Relaxed surfaces of RbTiSe2 (R-3m)

Miller indices refer to the conventional cell with roughly a = 3.8 Å, c = 23.8 Å. A slab's termination, or an adsorbate's site, needn't be the most stable one. Unless it was free, the lattice is the bulk crystal's, which may come from another functional.

A (10-11) slab with O added as an adsorbate (1 O, 12 Rb, 24 Se and 12 Ti atoms, net moment 1.4 μB), relaxed in r2SCAN with the first 26 atoms held:
49
Lattice="7.7303 0 0 0 15.8968 0 0 0 25.8425" pbc="T T F"
Rb 3.836 0.413 6.19
Rb 5.853 8.404 6.155
Se 1.952 2.846 7.433
Se 5.77 2.833 7.388
Se 3.88 10.79 7.362
Se 7.723 10.799 7.438
Ti 3.891 3.994 8.697
Ti 7.699 4.002 8.699
Ti 5.758 11.948 8.691
Ti 1.977 11.957 8.688
Se 5.79 5.758 9.143
Se 3.871 13.724 9.135
Se 1.932 5.687 9.188
Se 7.729 13.624 9.197
Rb 1.864 0.426 9.746
Rb 5.867 0.424 9.738
Rb 3.801 8.371 9.708
Rb 0.054 8.381 9.752
Se 3.878 2.978 10.936
Se 1.947 10.949 10.94
Se 5.782 10.931 10.934
Se 7.718 2.996 10.952
Ti 3.872 12.637 11.632
Ti 1.933 4.679 11.671
Ti 5.798 4.679 11.671
Ti 7.724 12.618 11.711
Se 7.725 6.365 12.418
Se 1.918 14.3 12.402
Se 5.805 14.315 12.404
Se 3.857 6.224 12.477
Rb 3.811 0.981 13.583
Rb 2.03 8.836 13.602
Rb 5.682 8.827 13.592
Rb 0.038 0.938 13.7
Se 1.872 3.631 14.112
Se 5.852 3.6 14.133
Se 3.856 11.597 14.126
Se 7.712 11.502 14.167
Ti 1.891 13.277 14.646
Ti 5.805 13.286 14.637
Ti 0.007 5.347 14.655
Ti 3.859 4.907 15.379
Se 3.865 14.452 15.873
Se 1.822 6.488 15.982
Se 5.903 6.484 15.975
Se 7.676 14.386 15.963
O 3.894 3.894 16.678
Rb 5.262 1.601 17.153
Rb 7.717 8.923 17.254

A (10-11) slab (12 Rb, 24 Se and 12 Ti atoms), relaxed in r2SCAN with the first 26 atoms held:
48
Lattice="7.7303 0 0 0 15.8968 0 0 0 25.8425" pbc="T T F"
Rb 3.836 0.413 6.19
Rb 5.853 8.404 6.155
Se 1.952 2.846 7.433
Se 5.77 2.833 7.388
Se 3.88 10.79 7.362
Se 7.723 10.799 7.438
Ti 3.891 3.994 8.697
Ti 7.699 4.002 8.699
Ti 5.758 11.948 8.691
Ti 1.977 11.957 8.688
Se 5.79 5.758 9.143
Se 3.871 13.724 9.135
Se 1.932 5.687 9.188
Se 7.729 13.624 9.197
Rb 1.864 0.426 9.746
Rb 5.867 0.424 9.738
Rb 3.801 8.371 9.708
Rb 0.054 8.381 9.752
Se 3.878 2.978 10.936
Se 1.947 10.949 10.94
Se 5.782 10.931 10.934
Se 7.718 2.996 10.952
Ti 3.872 12.637 11.632
Ti 1.933 4.679 11.671
Ti 5.798 4.679 11.671
Ti 7.724 12.618 11.711
Se 0.006 6.377 12.412
Se 3.859 6.358 12.398
Se 1.917 14.308 12.402
Se 5.812 14.323 12.405
Rb 0.037 0.988 13.626
Rb 3.822 0.974 13.583
Rb 5.726 8.92 13.596
Rb 2 8.953 13.609
Se 3.869 11.635 14.147
Se 1.928 3.633 14.155
Se 5.793 3.63 14.211
Se 7.717 11.534 14.21
Ti 0.057 5.364 14.652
Ti 3.8 5.357 14.654
Ti 1.885 13.302 14.654
Ti 5.837 13.314 14.652
Se 5.801 6.494 15.909
Se 3.874 14.462 15.903
Se 1.919 6.554 15.96
Se 7.708 14.473 15.977
Rb 5.742 1.005 17.149
Rb 7.655 8.931 17.16

A (10-11) slab with O2H added as an adsorbate (1 H, 2 O, 12 Rb, 24 Se and 12 Ti atoms, net moment 1.2 μB), relaxed in r2SCAN with the first 26 atoms held:
51
Lattice="7.7303 0 0 0 15.8968 0 0 0 25.8425" pbc="T T F"
Rb 3.836 0.413 6.19
Rb 5.853 8.404 6.155
Se 1.952 2.846 7.433
Se 5.77 2.833 7.388
Se 3.88 10.79 7.362
Se 7.723 10.799 7.438
Ti 3.891 3.994 8.697
Ti 7.699 4.002 8.699
Ti 5.758 11.948 8.691
Ti 1.977 11.957 8.688
Se 5.79 5.758 9.143
Se 3.871 13.724 9.135
Se 1.932 5.687 9.188
Se 7.729 13.624 9.197
Rb 1.864 0.426 9.746
Rb 5.867 0.424 9.738
Rb 3.801 8.371 9.708
Rb 0.054 8.381 9.752
Se 3.878 2.978 10.936
Se 1.947 10.949 10.94
Se 5.782 10.931 10.934
Se 7.718 2.996 10.952
Ti 3.872 12.637 11.632
Ti 1.933 4.679 11.671
Ti 5.798 4.679 11.671
Ti 7.724 12.618 11.711
Se 0.009 6.359 12.414
Se 3.87 6.357 12.406
Se 5.83 14.182 12.465
Se 1.936 14.301 12.47
Rb 5.819 8.894 13.768
Rb 3.925 0.815 13.867
Rb 1.963 8.802 13.885
Rb 7.688 0.802 13.973
Se 1.94 3.534 14.018
Se 5.805 3.561 14.047
Se 0.119 11.46 14.005
Se 3.817 11.485 13.989
Ti 0.018 5.242 14.6
Ti 3.866 5.241 14.595
Ti 1.976 13.191 14.68
Ti 5.823 12.667 15.278
Se 1.945 6.226 15.934
Se 5.804 6.318 15.877
Se 3.817 14.199 16.014
Se 0.145 14.147 16.051
O 5.809 11.6 16.54
Rb 5.481 9.257 18.153
Rb 5.811 13.206 18.93
O 5.544 10.927 20.064
H 5.481 10.749 21.004

A (10-11) slab with O2H added as an adsorbate (1 H, 2 O, 12 Rb, 24 Se and 12 Ti atoms, net moment 0.4 μB), relaxed in r2SCAN with the first 26 atoms held:
51
Lattice="7.7303 0 0 0 15.8968 0 0 0 25.8425" pbc="T T F"
Rb 3.836 0.413 6.19
Rb 5.853 8.404 6.155
Se 1.952 2.846 7.433
Se 5.77 2.833 7.388
Se 3.88 10.79 7.362
Se 7.723 10.799 7.438
Ti 3.891 3.994 8.697
Ti 7.699 4.002 8.699
Ti 5.758 11.948 8.691
Ti 1.977 11.957 8.688
Se 5.79 5.758 9.143
Se 3.871 13.724 9.135
Se 1.932 5.687 9.188
Se 7.729 13.624 9.197
Rb 1.864 0.426 9.746
Rb 5.867 0.424 9.738
Rb 3.801 8.371 9.708
Rb 0.054 8.381 9.752
Se 3.878 2.978 10.936
Se 1.947 10.949 10.94
Se 5.782 10.931 10.934
Se 7.718 2.996 10.952
Ti 3.872 12.637 11.632
Ti 1.933 4.679 11.671
Ti 5.798 4.679 11.671
Ti 7.724 12.618 11.711
Se 3.877 6.361 12.39
Se 7.727 6.375 12.401
Se 5.792 14.337 12.392
Se 1.924 14.185 12.553
Rb 0.098 0.922 13.623
Rb 3.787 0.945 13.562
Rb 5.755 8.89 13.632
Rb 1.978 8.963 13.611
Se 1.948 3.659 14.137
Se 3.944 11.573 14.116
Se 7.629 11.564 14.123
Se 5.823 3.586 14.171
Ti 3.921 5.347 14.639
Ti 7.728 5.358 14.633
Ti 5.744 13.329 14.621
Ti 1.997 13.008 15.054
Se 1.948 6.5 15.873
Se 5.876 6.493 15.946
Se 3.967 14.543 15.91
Se 7.639 14.479 15.943
O 1.868 11.947 16.621
Rb 0.369 9.322 17.133
Rb 5.81 1.016 17.256
H 0.349 12.822 17.352
O 0.835 12 17.625

A (10-11) slab (12 Rb, 24 Se and 12 Ti atoms), relaxed in r2SCAN with the first 26 atoms held:
48
Lattice="7.7303 0 0 0 15.8968 0 0 0 25.8425" pbc="T T F"
Rb 3.836 0.413 6.19
Rb 5.853 8.404 6.155
Se 1.952 2.846 7.433
Se 5.77 2.833 7.388
Se 3.88 10.79 7.362
Se 7.723 10.799 7.438
Ti 3.891 3.994 8.697
Ti 7.699 4.002 8.699
Ti 5.758 11.948 8.691
Ti 1.977 11.957 8.688
Se 5.79 5.758 9.143
Se 3.871 13.724 9.135
Se 1.932 5.687 9.188
Se 7.729 13.624 9.197
Rb 1.864 0.426 9.746
Rb 5.867 0.424 9.738
Rb 3.801 8.371 9.708
Rb 0.054 8.381 9.752
Se 3.878 2.978 10.936
Se 1.947 10.949 10.94
Se 5.782 10.931 10.934
Se 7.718 2.996 10.952
Ti 3.872 12.637 11.632
Ti 1.933 4.679 11.671
Ti 5.798 4.679 11.671
Ti 7.724 12.618 11.711
Se 3.882 6.363 12.393
Se 7.713 6.381 12.409
Se 1.919 14.305 12.402
Se 5.813 14.324 12.41
Rb 0.069 0.988 13.634
Rb 3.806 0.978 13.591
Rb 2.001 8.931 13.596
Rb 5.729 8.94 13.609
Se 3.866 11.631 14.145
Se 5.807 3.594 14.202
Se 1.934 3.678 14.155
Se 7.725 11.533 14.208
Ti 3.912 5.355 14.645
Ti 7.689 5.366 14.646
Ti 1.89 13.298 14.654
Ti 5.837 13.308 14.652
Se 1.918 6.507 15.9
Se 3.871 14.457 15.908
Se 5.821 6.535 15.964
Se 7.718 14.466 15.979
Rb 5.745 0.957 17.183
Rb 0.05 8.931 17.165
